Relaxed structures from a DFT study of the asymmetric 40.5° grain boundary (5 -14 3)/(-5 -13 6) (Σ23) in CsCl-type ScAl

They can include metastable forms and reference structures, such as a clean host or a free molecule. Learned potentials proposed many of the starting structures, and made any amorphous part.

A form of the boundary (146 Al and 146 Sc atoms), relaxed in r2SCAN:
292
Lattice="11.1782 0 0.0036 1.0162 15.4114 -0.0068 1.8181 -1.7896 33.291" pbc="T T T"
Sc 3.555 4.928 0.042
Al 9.155 4.913 0.049
Sc 10.69 14.74 0.31
Al 5.077 14.812 0.328
Al 11.228 9.15 0.54
Sc 5.598 9.285 0.647
Al 6.097 3.623 0.721
Sc 0.543 3.663 0.756
Al 1.987 13.496 1.057
Sc 7.584 13.513 1.1
Sc 2.584 7.94 1.209
Al 8.068 7.876 1.179
Sc 8.654 2.386 1.325
Al 3.109 2.393 1.394
Sc 4.584 12.262 1.738
Al 5.128 6.647 1.801
Al 10.113 12.227 1.787
Sc 10.642 6.591 1.938
Sc 5.606 1.09 2.09
Al 11.088 1.114 2.149
Sc 1.517 10.979 2.385
Al 2.109 5.409 2.545
Sc 7.639 5.383 2.521
Al 7.189 11.007 2.479
Sc 2.481 -0.142 2.713
Al 8.185 -0.088 2.736
Sc 9.672 9.546 2.932
Al 4.057 9.744 3.078
Al 10.081 3.964 3.248
Sc 4.659 4.081 3.179
Al 1.09 8.327 3.618
Sc 11.645 13.969 3.563
Al 5.945 14.058 3.606
Sc 6.597 8.405 3.673
Al 7.26 2.839 3.789
Sc 1.522 2.872 3.845
Al 3.101 12.819 4.231
Sc 3.665 7.162 4.263
Sc 8.626 12.93 4.254
Al 9.063 7.051 4.448
Al 4.015 1.484 4.49
Sc 9.651 1.39 4.709
Al 10.98 11.376 4.725
Sc 5.624 11.473 4.885
Sc 11.649 5.767 4.971
Al 6.16 5.858 5.034
Al 1.097 0.316 5.226
Sc 6.589 0.402 5.163
Al 8.224 10.213 5.314
Al 3.181 4.658 5.518
Sc 2.403 10.189 5.466
Sc 8.67 4.498 5.751
Sc 10.769 8.761 6.03
Al 4.918 8.954 6.153
Sc 5.683 3.23 6.278
Sc 4.48 14.56 6.281
Al 11.169 3.225 6.377
Sc 1.306 13.112 6.57
Al 2.147 7.53 6.651
Al 7.105 13.447 6.72
Al 9.833 14.564 6.697
Sc 7.565 7.839 6.825
Sc 2.68 2.186 6.907
Al 8.155 1.842 7.115
Al 3.945 11.77 7.268
Sc 9.554 11.778 7.275
Sc 4.601 6.23 7.556
Al 5.646 0.638 7.915
Sc 11.128 0.66 7.87
Sc 1.697 4.954 7.932
Sc 6.65 10.813 7.932
Sc 10.029 6.377 8.03
Al 12.161 10.566 8.057
Al 7.362 4.956 8.226
Al 9.691 9.157 8.58
Al 4.863 8.782 8.84
Sc 9.816 3.357 8.946
Al 2.573 13.867 9.06
Al 8.151 13.674 9.184
Al 3.183 0.626 9.252
Sc 4.525 3.27 9.336
Al 8.581 0.638 9.424
Sc 1.761 7.993 9.395
Sc 5.346 13.351 9.374
Sc 10.955 13.264 9.57
Sc 3.201 10.971 9.904
Sc 7.46 8.058 9.978
Al 5.807 5.758 10.097
Al 8.732 11.049 10.084
Al 11.458 5.503 10.257
Sc 1.437 2.798 10.447
Al 7.147 2.91 10.4
Al 3.014 5.373 10.607
Al 11.03 0.27 10.711
Sc 5.784 0.318 10.776
Sc 11.425 10.238 10.916
Al 5.942 10.365 10.923
Sc 8.6 5.263 11.046
Al 10.189 7.707 10.963
Sc 4.318 7.818 11.359
Al 1.688 12.641 11.617
Sc 2.442 -0.504 11.737
Al 8.327 -0.553 11.799
Sc 7.324 12.741 11.803
Al 3.808 2.054 12.005
Sc 9.354 2.148 12.014
Sc 5.419 4.423 12.445
Al 11.036 4.419 12.508
Sc 1.429 7.008 12.502
Al 2.604 9.724 12.531
Al 6.866 7.037 12.636
Sc 8.421 9.647 12.633
Al 10.117 12.216 12.637
Sc 4.401 12.051 12.814
Al 0.88 1.705 13.212
Al 5.829 14.605 13.303
Sc 6.5 1.621 13.443
Sc 11.689 14.573 13.359
Sc 2.491 4.141 13.621
Al 8.087 4.127 13.682
Al 11.108 9.205 13.755
Sc 9.569 6.664 13.864
Sc 5.364 9.201 13.901
Al 4.034 6.571 14.005
Al 6.901 11.572 14.339
Sc 12.55 11.656 14.319
Sc 8.523 14.084 14.46
Al 3.115 14.03 14.569
Al 9.075 1.14 14.726
Sc 3.373 1.198 14.709
Sc 10.612 3.55 15.122
Al 4.948 3.551 15.157
Sc 6.548 6.022 15.301
Al 12.167 6.024 15.305
Sc 2.395 8.626 15.265
Al 7.879 8.625 15.292
Sc 9.535 11.069 15.414
Al 3.973 11.159 15.554
Sc 5.591 13.527 15.949
Al 11.001 13.53 15.965
Sc 11.626 0.599 16.064
Al 5.873 0.672 16.106
Sc 7.553 3.072 16.31
Al 2.013 3.101 16.358
Al 4.913 8.078 16.629
Sc 10.509 8.095 16.555
Sc 3.504 5.527 16.733
Al 9.099 5.544 16.659
Al 11.999 10.521 16.93
Sc 6.459 10.55 16.978
Al 8.139 12.949 17.182
Sc 2.386 13.023 17.224
Al 3.011 0.092 17.323
Sc 8.422 0.095 17.338
Al 10.04 2.462 17.734
Sc 4.477 2.552 17.874
Al 6.134 4.997 17.996
Sc 11.617 4.996 18.022
Al 1.845 7.598 17.983
Sc 7.464 7.6 17.987
Al 9.065 10.071 18.131
Sc 3.4 10.072 18.165
Sc 10.639 12.424 18.579
Al 4.938 12.482 18.562
Al 10.897 -0.408 18.718
Sc 5.49 -0.462 18.828
Al 7.112 2.05 18.948
Sc 1.463 1.966 18.968
Al 9.979 7.05 19.283
Sc 8.648 4.421 19.387
Sc 4.443 6.958 19.424
Al 2.905 4.417 19.533
Al 5.925 9.495 19.606
Sc 11.522 9.481 19.667
Sc 7.513 12.001 19.845
Sc 2.323 -0.951 19.929
Al 8.184 -0.984 19.985
Al 1.954 11.917 20.072
Sc 9.612 1.57 20.474
Al 3.896 1.406 20.651
Sc 5.592 3.975 20.655
Al 7.147 6.584 20.651
Al 11.409 3.898 20.757
Sc 12.583 6.614 20.786
Al 2.977 9.203 20.78
Sc 8.593 9.198 20.843
Sc 4.658 11.474 21.274
Al 10.205 11.568 21.282
Sc 6.688 0.881 21.485
Al 5.685 14.175 21.489
Sc 11.57 14.126 21.55
Al 12.325 0.981 21.671
Sc 9.694 5.804 21.929
Sc 5.412 8.359 22.241
Al 3.824 5.914 22.325
Al 8.07 3.257 22.365
Sc 2.587 3.384 22.372
Sc 8.228 13.304 22.512
Al 2.982 13.352 22.577
Al 10.999 8.249 22.68
Sc 12.575 10.823 22.841
Al 6.865 10.712 22.888
Al 2.555 8.119 23.03
Al 5.28 2.573 23.204
Al 8.206 7.864 23.19
Sc 6.552 5.564 23.31
Sc 10.811 2.651 23.384
Sc 3.057 0.358 23.718
Sc 8.666 0.271 23.913
Sc 12.251 5.629 23.892
Al 5.432 12.984 23.863
Sc 9.487 10.352 23.951
Al 10.829 12.996 24.036
Al 5.862 -0.052 24.104
Al 11.439 -0.245 24.228
Sc 4.196 10.264 24.341
Al 9.149 4.84 24.447
Al 4.322 4.465 24.707
Al 6.65 8.665 25.062
Al 1.851 3.056 25.231
Sc 3.983 7.245 25.258
Sc 7.363 2.809 25.355
Sc 12.315 8.668 25.356
Sc 2.884 12.961 25.418
Al 8.366 12.983 25.373
Sc 9.412 7.392 25.732
Sc 4.458 1.843 26.012
Al 10.067 1.851 26.02
Al 5.858 11.78 26.173
Sc 11.333 11.436 26.381
Sc 6.448 5.783 26.463
Al 4.179 -0.942 26.591
Al 6.908 0.175 26.567
Al 11.866 6.092 26.636
Sc 12.706 0.51 26.718
Al 2.843 10.397 26.91
Sc 9.532 -0.939 27.007
Sc 8.329 10.392 27.01
Al 9.094 4.667 27.135
Sc 3.244 4.861 27.257
Sc 5.343 9.124 27.536
Sc 11.61 3.433 27.822
Al 10.832 8.963 27.77
Al 5.789 3.409 27.974
Sc 7.423 13.219 28.125
Al 12.915 13.306 28.061
Al 7.852 7.764 28.254
Sc 2.364 7.855 28.317
Sc 8.388 2.149 28.403
Al 3.033 2.246 28.563
Sc 4.361 12.232 28.579
Al 4.95 6.571 28.84
Al 9.998 12.138 28.797
Sc 5.386 0.691 29.033
Sc 10.348 6.46 29.025
Al 10.911 0.803 29.057
Sc 12.49 10.749 29.442
Al 6.752 10.783 29.499
Sc 7.415 5.217 29.614
Al 8.068 -0.436 29.682
Sc 2.368 -0.347 29.725
Al 12.922 5.294 29.669
Al 3.932 9.658 30.04
Sc 9.353 9.541 30.109
Al 9.956 3.878 30.21
Sc 4.34 4.076 30.356
Al 5.827 13.71 30.552
Sc 11.531 13.763 30.575
Al 11.903 8.212 30.743
Al 6.823 2.615 30.809
Sc 6.374 8.239 30.767
Sc 12.496 2.643 30.903
Al 2.924 12.508 31.138
Sc 8.407 12.532 31.198
Sc 3.371 7.031 31.349
Al 3.899 1.394 31.501
Sc 9.428 1.36 31.55
Al 8.884 6.975 31.487
Al 10.903 11.229 31.894
Sc 5.359 11.236 31.963
Al 5.945 5.745 32.109
Sc 11.429 5.682 32.079
Sc 6.429 0.109 32.187
Al 12.025 0.126 32.231
Sc 13.469 9.959 32.532
Sc 8.414 4.337 32.641
Al 7.915 9.999 32.567
Al 2.784 4.472 32.748
Al 8.935 -1.19 32.96
Sc 3.322 -1.118 32.978
Al 4.858 8.709 33.239
Sc 10.457 8.694 33.246

A form of the boundary (141 Al and 141 Sc atoms), relaxed in r2SCAN:
282
Lattice="11.1782 0 0.0014 1.0162 15.4114 -0.0104 -2.17 6.5463 32.2772" pbc="T T T"
Al 0.508 7.706 0
Sc 6.097 7.706 0
Sc 0.989 2.135 0.232
Al 6.621 2.159 0.257
Al 2.481 11.945 0.484
Sc 8.045 11.986 0.469
Sc 3.076 6.438 0.697
Al 8.703 6.452 0.66
Al 3.562 0.902 0.801
Sc 9.157 0.904 0.853
Al 10.653 10.735 1.032
Sc 5.042 10.686 1.13
Al 5.677 5.109 1.366
Sc 11.217 5.17 1.395
Al 1.507 15.004 1.54
Sc 7.059 15.016 1.578
Al 7.608 9.468 1.804
Al 2.581 3.836 1.912
Sc 1.975 9.449 1.889
Sc 8.25 3.878 1.956
Al 9.616 13.773 2.11
Sc 4.043 13.744 2.174
Sc 10.188 8.213 2.504
Al 4.5 8.159 2.586
Sc 5.082 2.537 2.724
Al 10.695 2.495 2.725
Sc 0.973 12.439 2.931
Al 6.507 12.453 2.958
Sc 7.149 6.974 3.139
Sc 2.125 1.317 3.259
Al 7.701 1.317 3.311
Al 1.578 6.95 3.262
Sc 9.167 11.268 3.454
Al 3.561 11.25 3.613
Sc 4.051 5.535 3.719
Al 9.696 5.653 3.851
Sc 11.204 15.279 3.941
Al 5.554 15.33 4.078
Al 6.696 4.371 4.259
Sc 6.041 9.907 4.304
Sc 1.061 4.306 4.351
Al 0.364 10.013 4.483
Sc 8.126 14.162 4.628
Al 2.631 14.238 4.676
Al 8.7 8.887 5
Sc 9.134 3.074 5.139
Al 3.506 3.06 5.24
Sc 3.023 8.798 5.199
Al 5.374 7.324 5.519
Al 10.624 12.789 5.488
Al 0.478 1.671 5.572
Sc 5.113 12.757 5.595
Sc 6.145 1.839 5.747
Sc 11.17 7.483 5.719
Al 7.791 11.554 5.944
Sc 2.012 11.817 6.047
Al 2.593 5.968 6.195
Sc 8.052 6.232 6.158
Al 9.742 15.869 6.262
Sc 4.114 15.932 6.473
Sc 5.25 4.783 6.651
Al 10.636 4.897 6.717
Al 6.679 14.824 7.198
Sc 6.66 9.047 7.258
Sc 9.95 10.327 7.364
Sc 1.023 14.868 7.403
Sc 1.647 3.31 7.613
Al 1.476 9.405 7.595
Al 7.671 3.752 7.708
Al 4.041 10.561 7.672
Al 10.112 2.274 7.822
Sc 9.137 13.455 7.819
Al 3.975 7.757 8.084
Al 3.534 13.444 8.062
Al 9.349 7.533 8.299
Sc 6.542 11.975 8.456
Sc 4.658 2.404 8.603
Sc 1.118 6.64 8.657
Sc 8.711 16.46 8.813
Al 3.66 5.123 8.861
Sc 1.065 12.011 8.969
Sc 6.518 6.481 9.085
Al 3.227 16.094 9.059
Sc 10.052 4.65 9.415
Al 8.024 9.42 9.776
Al 10.777 14.567 9.933
Sc 5.585 14.665 9.882
Al 2.483 9.611 10.071
Al 9.565 11.743 10.122
Al 4.172 12.028 10.216
Sc 5.27 9.279 10.298
Al 1.761 4.181 10.43
Sc 10.817 9.037 10.414
Sc 1.081 17.163 10.516
Sc 7.419 3.933 10.682
Al 8.193 14.075 10.846
Al 8.819 6.755 10.916
Al 6.93 17.022 10.939
Sc 3.312 6.91 10.983
Sc 2.295 14.17 11.124
Sc 6.783 11.614 11.521
Al 4.092 16.549 11.602
Al 0.854 11.394 11.694
Sc 4.381 3.864 11.838
Al 6.022 6.267 11.972
Sc 9.567 16.479 11.953
Sc 0.337 6.108 12.06
Al 9.958 3.658 12.202
Al 1.647 8.675 12.489
Sc 7.477 8.652 12.548
Al 4.782 13.543 12.602
Al 9.402 10.846 12.706
Sc 3.495 10.894 12.685
Sc 10.45 13.521 12.662
Al 0.941 15.876 13.233
Sc 1.449 3.011 13.254
Sc 6.556 15.75 13.298
Al 6.856 3.008 13.378
Al 2.838 5.565 13.538
Al 10.153 8.19 13.516
Sc 8.417 5.615 13.592
Sc 4.423 8.035 13.654
Al 1.863 13.114 13.996
Sc 7.521 12.958 14.096
Al 5.957 10.458 14.176
Sc 0.548 10.52 14.343
Sc 3.544 15.5 14.417
Al 9.169 15.323 14.559
Al 5.062 17.977 14.598
Al -0.105 5.001 14.739
Sc 10.535 17.899 14.791
Sc 5.455 5.069 14.868
Sc 1.399 7.51 15.077
Al 6.874 7.56 15.171
Sc 8.59 9.96 15.361
Sc 4.393 12.511 15.36
Al 10.074 12.611 15.39
Al 3.147 9.897 15.513
Al 6.042 14.802 15.934
Sc 0.516 14.91 15.975
Al 2.033 17.428 15.997
Sc 7.555 17.393 16.063
Sc 2.47 4.565 16.206
Al 7.991 4.53 16.271
Sc 9.508 7.048 16.294
Al 3.982 7.155 16.334
Al 6.877 12.061 16.755
Al -0.05 9.347 16.878
Sc 5.632 9.446 16.908
Sc 1.435 11.998 16.908
Al 3.151 14.397 17.097
Sc 8.626 14.448 17.191
Sc 4.569 16.889 17.401
Sc -0.511 4.059 17.477
Al 10.129 16.957 17.529
Al 4.963 3.981 17.67
Al 0.856 6.635 17.709
Sc 6.481 6.458 17.851
Sc 9.476 11.438 17.925
Al 4.067 11.499 18.092
Sc 2.503 8.999 18.172
Al 8.162 8.844 18.272
Sc 5.601 13.923 18.614
Sc 1.608 16.343 18.676
Al 7.187 16.393 18.731
Al -0.129 13.767 18.752
Al 3.169 18.95 18.89
Al 9.083 6.082 19.036
Sc 3.468 6.208 18.97
Sc 8.575 18.946 19.014
Sc -0.425 8.437 19.606
Al 0.623 11.112 19.562
Sc 6.53 11.063 19.583
Al 5.243 8.414 19.666
Sc 2.547 13.305 19.72
Al 8.377 13.282 19.779
Al 0.067 18.3 20.066
Sc 9.688 15.849 20.209
Sc 0.458 5.479 20.315
Al 4.002 15.691 20.296
Sc 5.643 18.093 20.43
Al 9.171 10.564 20.574
Al 5.932 5.409 20.666
Sc 3.242 10.343 20.747
Sc 7.73 7.788 21.144
Al 3.095 4.936 21.329
Sc 6.713 15.048 21.285
Al 1.831 7.883 21.423
Al 1.206 15.203 21.352
Sc 2.605 18.024 21.587
Sc 8.943 4.794 21.752
Al 8.263 17.777 21.838
Sc -0.793 12.921 21.854
Sc 4.754 12.679 21.97
Al 5.852 9.93 22.052
Al 0.459 10.215 22.146
Al 7.542 12.347 22.197
Al -0.753 7.391 22.335
Sc 4.439 7.293 22.386
Al 2 12.537 22.492
Sc -0.027 17.308 22.853
Al 6.798 5.864 23.209
Sc 3.506 15.477 23.184
Sc 8.959 9.946 23.299
Al 6.364 16.835 23.408
Sc 1.314 5.498 23.455
Sc 8.907 15.317 23.611
Sc 5.367 19.553 23.665
Sc 3.483 9.983 23.812
Al 0.675 14.424 23.969
Al 6.49 8.514 24.206
Al 6.049 14.2 24.184
Sc 0.888 8.502 24.449
Al -0.087 19.684 24.446
Al 5.983 11.396 24.596
Al 2.354 18.205 24.56
Al 8.548 12.553 24.673
Sc 8.377 18.648 24.656
Sc 9.002 7.089 24.865
Sc 0.074 11.631 24.904
Sc 3.364 12.911 25.01
Al 3.346 7.133 25.07
Al -0.612 17.061 25.551
Sc 4.774 17.175 25.617
Sc 5.911 6.026 25.795
Al 0.282 6.089 26.007
Sc 1.972 15.726 26.11
Al 7.431 15.99 26.073
Sc 8.012 10.14 26.221
Al 2.234 10.403 26.324
Sc -1.146 14.474 26.549
Sc 3.88 20.118 26.521
Sc 4.912 9.201 26.673
Al 4.65 14.634 26.75
Al 9.546 20.286 26.696
Al -0.599 9.168 26.781
Al 6.519 18.897 27.028
Sc 7.002 13.16 27.069
Sc 0.891 18.883 27.129
Al 1.324 13.071 27.268
Al 7.394 7.719 27.592
Sc 1.898 7.795 27.64
Al 9.661 11.944 27.785
Sc 8.963 17.652 27.917
Sc 3.984 12.051 27.964
Al 3.329 17.587 28.01
Al 4.47 6.627 28.19
Sc -1.18 6.679 28.327
Al 0.328 16.305 28.418
Sc 5.973 16.423 28.549
Al 6.463 10.708 28.656
Sc 0.857 10.69 28.814
Al 8.446 15.008 29.006
Al 2.323 20.641 28.957
Sc 7.9 20.641 29.009
Sc 2.875 14.983 29.13
Al 3.518 9.505 29.31
Sc 9.051 9.519 29.337
Sc 4.943 19.421 29.544
Al -0.671 19.463 29.543
Al 5.524 13.798 29.683
Sc -0.164 13.745 29.764
Sc 5.981 8.213 30.094
Al 0.408 8.185 30.158
Sc 1.775 18.08 30.313
Sc 8.049 12.509 30.379
Al 7.443 18.122 30.356
Al 2.416 12.49 30.464
Sc 2.966 6.941 30.69
Al 8.517 6.953 30.728
Sc -1.192 16.788 30.873
Al 4.348 16.849 30.903
Sc 4.982 11.272 31.139
Al -0.628 11.222 31.237
Sc 0.868 21.054 31.415
Al 6.462 21.056 31.467
Al 1.321 15.505 31.608
Sc 6.948 15.52 31.571
Sc 1.98 9.971 31.799
Al 7.544 10.012 31.784
Al 3.404 19.799 32.011
Sc 9.035 19.823 32.036
